Relaxed point defects in HfTi5N5 (C2/m)

Each is one defect in a periodic cell, named by the atoms that it adds and removes. Nearby atoms may have rearranged, and its site needn't be the most stable one. Unless it was free, the lattice is the bulk crystal's, which may come from another functional.

As in place of one Hf atom (AsHf7N40Ti40, net moment 0.1 μB), relaxed in r2SCAN:
88
Lattice="9.5902 0 -0.0013 1.9246 8.6274 -5.728 -1.9246 8.6274 5.728" pbc="T T T"
Ti 4.759 8.629 -4.799
N 9.601 8.629 -4.766
Ti 2.98 6.473 -3.812
N 7.687 6.475 -3.782
N 2.867 8.629 -3.813
Ti 7.752 8.629 -3.806
Ti 2.979 10.784 -3.814
N 7.687 10.784 -3.782
Ti 0.965 4.315 -2.863
Ti 5.758 6.478 -2.866
Ti 0.967 8.629 -2.861
Ti 5.758 10.78 -2.866
N 8.637 8.629 -1.953
Ti 3.743 4.316 -1.911
N 8.634 4.312 -1.945
N 3.836 6.475 -1.946
Ti 8.539 6.47 -1.912
Ti 3.759 8.629 -1.888
N 3.836 10.783 -1.946
Ti 8.539 10.788 -1.912
Ti 3.743 12.942 -1.911
N 8.634 12.946 -1.945
N 6.742 2.157 -0.974
N 1.941 4.311 -0.974
N 6.738 6.47 -0.975
N 1.944 8.629 -0.976
N 6.738 10.788 -0.975
N 1.941 12.947 -0.974
N 6.741 15.101 -0.975
Ti 1.967 2.157 -0.914
Ti 6.763 4.311 -0.918
Ti 1.964 6.47 -0.92
Ti 6.766 8.629 -0.92
Ti 1.964 10.788 -0.92
Ti 6.763 12.947 -0.918
Ti 1.968 15.101 -0.914
N 4.798 0.002 0.001
N 0.003 2.115 0.001
Hf 4.798 2.155 0
Hf 0.003 4.324 0.001
N 4.798 4.314 0.001
N 0.003 6.469 0.001
Hf 4.798 6.469 0.001
Hf 0.003 8.629 0.001
N 4.798 8.629 0
N 0.003 10.789 0.001
Hf 4.798 10.79 0.001
Hf 0.003 12.935 0.001
N 4.798 12.944 0
N 0.003 15.146 0.001
Hf 4.798 15.103 0
Ti 7.629 2.157 0.915
Ti 2.832 4.311 0.919
Ti 7.632 6.471 0.92
Ti 2.831 8.629 0.921
Ti 7.632 10.788 0.921
Ti 2.832 12.947 0.919
Ti 7.628 15.101 0.915
N 2.854 2.156 0.975
N 7.655 4.312 0.975
N 2.858 6.47 0.976
N 7.652 8.629 0.977
N 2.858 10.788 0.976
N 7.655 12.947 0.975
N 2.854 15.102 0.976
N 0.962 4.312 1.946
Ti 5.852 4.315 1.911
Ti 1.057 6.47 1.913
N 5.76 6.475 1.947
Ti 5.838 8.629 1.89
Ti 1.058 10.788 1.913
N 5.76 10.783 1.947
N 0.962 12.946 1.946
Ti 5.852 12.943 1.912
N 0.96 8.629 1.953
Ti -0.96 4.316 2.865
Ti 3.837 6.478 2.867
Ti -0.959 8.629 2.862
Ti 3.838 10.78 2.867
N 1.909 6.475 3.783
Ti 6.615 6.472 3.813
Ti 1.844 8.629 3.806
N 6.73 8.629 3.818
N 1.909 10.784 3.783
Ti 6.616 10.786 3.814
N -0.005 8.629 4.766
Ti 4.834 8.629 4.799
As 7.666 8.625 5.722

As in place of one Ti atom (AsHf8N40Ti39), relaxed in r2SCAN:
88
Lattice="9.5902 0 -0.0013 1.9246 8.6274 -5.728 -1.9246 8.6274 5.728" pbc="T T T"
Hf 2.03 8.629 -5.718
N 9.644 8.629 -4.802
Ti 7.871 8.628 -3.857
N 7.718 6.435 -3.811
Ti 2.987 6.466 -3.843
Ti 2.987 10.792 -3.843
N 7.718 10.823 -3.811
N 2.745 8.629 -3.733
As 5.574 8.63 -3.307
Ti 5.733 6.329 -2.885
Ti 10.498 8.629 -2.85
Ti 5.733 10.93 -2.885
N 8.629 4.304 -1.964
N 8.598 8.629 -1.951
N 8.629 12.954 -1.964
Ti 3.719 4.294 -1.916
N 3.785 6.439 -1.949
Ti 8.531 6.449 -1.935
Ti 3.64 8.628 -1.923
N 3.785 10.819 -1.949
Ti 8.531 10.81 -1.935
Ti 3.719 12.964 -1.916
N 6.742 2.157 -0.988
N 1.927 4.319 -0.989
N 6.726 6.457 -0.991
N 1.871 8.629 -0.962
Ti 6.731 8.629 -0.976
N 6.726 10.801 -0.991
N 1.927 12.939 -0.989
N 6.742 15.101 -0.987
Ti 1.972 2.152 -0.899
Ti 6.755 4.303 -0.934
Ti 1.93 6.466 -0.927
Ti 1.93 10.792 -0.927
Ti 6.755 12.955 -0.934
Ti 1.971 15.106 -0.9
Hf 4.773 2.122 0.001
N 0.014 2.156 -0.012
N 4.788 4.307 -0.016
Hf 9.585 4.312 -0.016
Hf 4.776 6.474 -0.018
N 9.569 6.469 -0.011
N 4.768 8.629 -0.004
Hf 9.55 8.629 -0.01
Hf 4.776 10.784 -0.019
N 9.569 10.789 -0.012
Hf 9.584 12.946 -0.016
N 4.787 12.951 -0.016
N 0.014 15.102 -0.012
Hf 4.772 15.136 0.001
Ti 7.652 2.16 0.889
N 2.828 2.313 0.943
Ti 2.815 4.379 0.897
Ti 7.612 6.468 0.897
Ti 2.798 8.629 0.912
Ti 7.612 10.79 0.897
Ti 2.815 12.879 0.897
N 2.828 14.945 0.943
Ti 7.652 15.097 0.889
N 7.649 4.316 0.956
N 2.841 6.501 0.967
N 7.62 8.629 0.96
N 2.842 10.757 0.968
N 7.649 12.942 0.956
N 0.948 4.33 1.933
Ti 5.854 4.328 1.888
Ti 1.037 6.484 1.906
N 5.748 6.476 1.927
N 0.946 8.629 1.938
Ti 5.841 8.629 1.9
Ti 1.037 10.774 1.905
N 5.748 10.782 1.927
N 0.948 12.928 1.933
Ti 5.854 12.931 1.888
Ti 8.622 4.325 2.847
Ti 8.608 8.629 2.81
Ti 8.622 12.932 2.847
Ti 3.837 6.446 2.852
Ti 3.837 10.812 2.852
N 1.908 6.488 3.777
Ti 6.632 6.476 3.797
N 6.744 8.629 3.761
N 1.908 10.77 3.777
Ti 6.632 10.782 3.797
Ti 1.777 8.629 3.85
N 0.003 8.629 4.656
Ti 4.901 8.629 4.784
N 3.025 8.629 5.54

As in place of one N atom (AsHf8N39Ti40), relaxed in r2SCAN:
88
Lattice="9.5902 0 -0.0013 1.9246 8.6274 -5.728 -1.9246 8.6274 5.728" pbc="T T T"
Ti 4.779 8.627 -4.831
N 9.52 8.627 -4.836
Ti 2.984 6.492 -3.809
N 7.673 6.462 -3.785
N 2.909 8.627 -3.812
Ti 7.716 8.627 -3.829
Ti 2.984 10.763 -3.809
N 7.673 10.793 -3.785
Ti 10.392 8.627 -3.042
Ti 5.772 6.437 -2.867
Ti 5.772 10.818 -2.867
Ti 4.166 8.627 -2.1
N 3.861 6.424 -1.958
N 8.601 8.627 -1.958
N 3.861 10.831 -1.958
Ti 3.74 4.293 -1.909
N 8.624 4.305 -1.943
Ti 8.54 6.459 -1.918
Ti 8.54 10.796 -1.918
N 8.624 12.95 -1.943
Ti 3.74 12.962 -1.909
As 2.073 8.627 -1.072
N 6.725 2.157 -0.985
N 1.934 4.237 -0.969
N 6.746 6.449 -0.969
N 6.746 10.805 -0.969
N 1.934 13.018 -0.969
N 6.725 15.098 -0.985
Ti 1.953 2.156 -0.914
Ti 6.758 4.304 -0.915
Ti 1.957 6.282 -0.867
Ti 6.76 8.627 -0.93
Ti 1.957 10.973 -0.867
Ti 6.758 12.951 -0.915
Ti 1.953 15.099 -0.914
N 9.578 2.148 -0.002
Hf 4.792 2.157 -0.004
N 4.795 4.31 0.004
Hf 9.577 4.295 0.011
Hf 4.793 6.474 -0.003
N 9.582 6.456 0.01
N 4.839 8.627 0.011
Hf 4.793 10.781 -0.003
N 9.582 10.799 0.01
N 4.795 12.945 0.004
Hf 9.577 12.96 0.011
Hf 4.792 15.098 -0.004
N 9.578 15.107 -0.002
Hf 9.486 8.627 0.065
Ti 7.618 2.166 0.908
Ti 2.833 4.294 0.929
Ti 7.624 6.45 0.93
Ti 7.624 10.805 0.93
Ti 2.833 12.961 0.929
Ti 7.618 15.089 0.908
N 2.854 2.161 0.968
N 7.641 4.308 0.98
N 2.863 6.428 1.007
N 7.611 8.627 1.002
N 2.863 10.827 1.007
N 7.641 12.947 0.98
N 2.854 15.094 0.968
Ti 2.914 8.627 1.148
Ti 5.844 4.31 1.911
Ti 1.045 6.474 1.92
Ti 5.838 8.627 1.908
Ti 1.045 10.781 1.92
Ti 5.844 12.945 1.911
N 0.953 4.306 1.956
N 5.751 6.458 1.95
N 0.947 8.627 1.964
N 5.751 10.797 1.95
N 0.953 12.949 1.956
Ti 8.618 4.331 2.863
Ti 3.826 6.447 2.866
Ti 8.616 8.627 2.881
Ti 3.826 10.808 2.866
Ti 8.618 12.924 2.863
N 1.905 6.468 3.789
Ti 6.604 6.473 3.815
Ti 1.816 8.627 3.825
N 6.687 8.627 3.775
N 1.905 10.787 3.789
Ti 6.604 10.782 3.815
N 0.005 8.627 4.747
Ti 4.811 8.627 4.782
N 2.857 8.627 5.712
Hf 7.662 8.627 5.709
